Relaxed surfaces of CdSbP (P41212)

Miller indices refer to the conventional cell with roughly a = 5.8 Å, c = 20.9 Å. A slab's termination, or an adsorbate's site, needn't be the most stable one. Unless it was free, the lattice is the bulk crystal's, which may come from another functional.

A (001) slab (8 Cd, 8 P and 8 Sb atoms), relaxed in r2SCAN:
24
Lattice="5.7977 0 0 0 5.7977 0 0 0 33.4872" pbc="T T F"
P 1.193 4.151 7.373
Cd 5.217 2.384 7.712
Sb 2.788 3.049 8.934
Sb 0.028 5.771 8.959
P 1.8 1.125 10.309
Cd 3.603 5.093 10.73
Cd 0.679 2.119 12.383
P 4.629 3.931 12.768
Sb 5.667 5.755 14.128
Sb 2.764 2.882 14.16
P 1.729 4.704 15.523
Cd 3.578 0.714 15.898
Cd 0.714 3.578 17.589
P 4.704 1.729 17.965
Sb 2.882 2.764 19.327
Sb 5.755 5.667 19.36
P 3.931 4.629 20.719
Cd 2.119 0.679 21.105
Cd 5.093 3.603 22.757
P 1.125 1.8 23.178
Sb 5.771 0.028 24.529
Sb 3.049 2.788 24.553
Cd 2.384 5.217 25.775
P 4.151 1.193 26.114

A (104) slab (24 Cd, 24 P and 24 Sb atoms), relaxed in r2SCAN:
72
Lattice="5.7977 0 0 0 31.1486 0 0 0 24.1657" pbc="T T F"
Sb 3.203 2.554 6.852
Sb 2.417 25.708 6.942
Sb 2.992 17.755 7.068
Sb 2.871 10.098 7.225
P 1.746 15.59 7.287
P 3.939 7.839 7.361
Cd 2.528 0.025 7.791
Cd 3.425 23.304 7.843
P 1.515 3.848 8.005
P 4.425 11.722 7.98
Cd 2.196 6.24 8.272
Cd 3.531 14.082 8.261
Cd 4.599 26.815 8.341
Cd 1.002 19.242 8.391
P 4.096 29.373 8.783
Cd 5.191 2.863 8.992
P 4.701 17.897 9.022
P 1.783 21.646 8.99
Sb 5.761 7.886 9.053
Sb 5.787 15.631 9.128
P 1.005 25.658 9.083
Sb 0.06 0.011 9.176
Cd 0.513 10.661 9.269
Sb 5.794 23.34 9.38
Sb 2.89 5.764 11.043
Sb 3.045 29.017 11.036
Sb 2.937 13.481 11.128
P 3.931 3.456 11.166
P 1.914 11.206 11.32
Cd 3.627 18.429 11.261
Sb 2.851 21.18 11.272
Cd 2.193 26.259 11.271
P 4.744 7.417 11.36
P 1.15 30.718 11.379
Cd 0.78 15.208 11.877
Cd 2.124 1.831 12.079
Cd 5.023 22.93 12.087
Cd 3.679 9.553 12.288
P 4.813 13.556 12.846
P 1.845 17.345 12.805
P 4.049 25.192 12.786
Sb 5.75 3.581 12.894
Cd 0.728 6.332 12.905
Cd 5.092 29.651 12.895
Sb 0.038 11.28 13.037
P 1.032 21.305 12.999
Sb 5.788 18.997 13.122
Sb 0.146 26.893 13.129
Sb 2.895 1.422 14.786
Cd 3.411 14.1 14.897
Sb 2.888 9.131 15.037
Sb 2.959 24.751 14.99
P 1.802 6.864 15.144
Sb 2.862 16.875 15.112
P 3.904 30.252 15.083
P 4.681 3.115 15.176
Cd 2.292 21.898 15.173
P 1.197 26.537 15.383
Cd 3.901 5.519 15.775
Cd 1.7 29.095 15.825
Cd 0.632 10.679 15.905
Cd 5.095 18.521 15.894
P 1.526 13.039 16.185
P 4.414 20.914 16.16
Cd 0.526 1.458 16.323
Cd 5.427 24.736 16.375
P 1.04 16.922 16.805
P 4.645 9.171 16.879
Sb 5.77 14.664 16.94
Sb 0.093 7.006 17.097
Sb 5.316 30.202 17.224
Sb 0.304 22.207 17.313

A (112) slab (24 Cd, 24 P and 24 Sb atoms), relaxed in r2SCAN:
72
Lattice="8.1992 0 0 0 22.3529 0 0 0 24.5348" pbc="T T F"
Sb 3.973 15.238 6.949
Sb 0.133 15.158 7.171
Sb 0.102 4.17 7.513
P 4.502 21.913 7.655
P 3.619 10.872 7.816
Cd 6.091 16.727 7.941
P 2.243 5.382 8.029
P 6.218 7.979 8.345
Cd 2.823 1.277 8.398
Sb 4.067 3.831 8.374
Cd 5.019 12.925 8.44
P 2.106 16.108 8.397
Cd 6.638 0.447 8.565
Cd 1.325 11.48 8.581
Cd 1.893 18.553 8.624
P 7.678 13.245 8.727
P 0.372 2.053 8.855
Cd 6.396 5.576 9.194
Sb 4.254 9.105 9.447
Sb 4.002 20.193 9.381
Sb 8.194 9.004 9.497
P 6.06 18.715 9.523
Sb 8.027 20.264 9.536
Cd 2.127 7.176 9.817
Cd 2.175 15.743 10.957
Sb 4.232 13.785 11.084
Sb 0.039 13.892 11.104
Sb 4.21 3.066 11.301
Sb 0.064 2.56 11.354
P 6.426 4.263 11.5
Cd 6.121 17.395 11.734
P 7.703 9.623 11.9
Cd 2.99 21.194 11.892
Cd 5.143 9.935 12.044
P 0.425 20.685 12.005
P 6.174 14.903 12.177
P 2.074 6.596 12.358
P 4.525 0.814 12.53
Cd 1.044 11.565 12.491
Cd 7.09 0.305 12.643
P 3.604 11.876 12.634
Cd 2.022 4.104 12.801
P 2.326 17.236 13.035
Sb 0.111 18.433 13.234
Sb 4.163 18.939 13.181
Sb 4.138 7.607 13.43
Sb 0.133 7.714 13.45
Cd 6.274 5.757 13.578
Cd 6.227 14.323 14.718
Sb 3.928 1.236 14.999
P 1.961 2.784 15.012
Sb 4.094 12.495 15.037
Sb 0.155 12.395 15.087
Sb 8.101 1.306 15.154
Cd 2.296 15.924 15.341
P 4.472 19.447 15.679
P 3.578 8.254 15.808
Cd 5.992 2.947 15.911
Cd 5.424 10.019 15.953
Cd 2.539 21.052 15.97
P 6.206 5.391 16.138
Cd 0.92 8.575 16.094
Cd 6.922 20.223 16.137
P 2.119 13.521 16.19
Sb 8.166 17.669 16.161
P 6.342 16.117 16.506
Cd 1.992 4.772 16.593
P 7.719 10.628 16.719
P 0.403 21.939 16.88
Sb 4.202 17.33 17.022
Sb 4.232 6.342 17.364
Sb 8.072 6.261 17.586
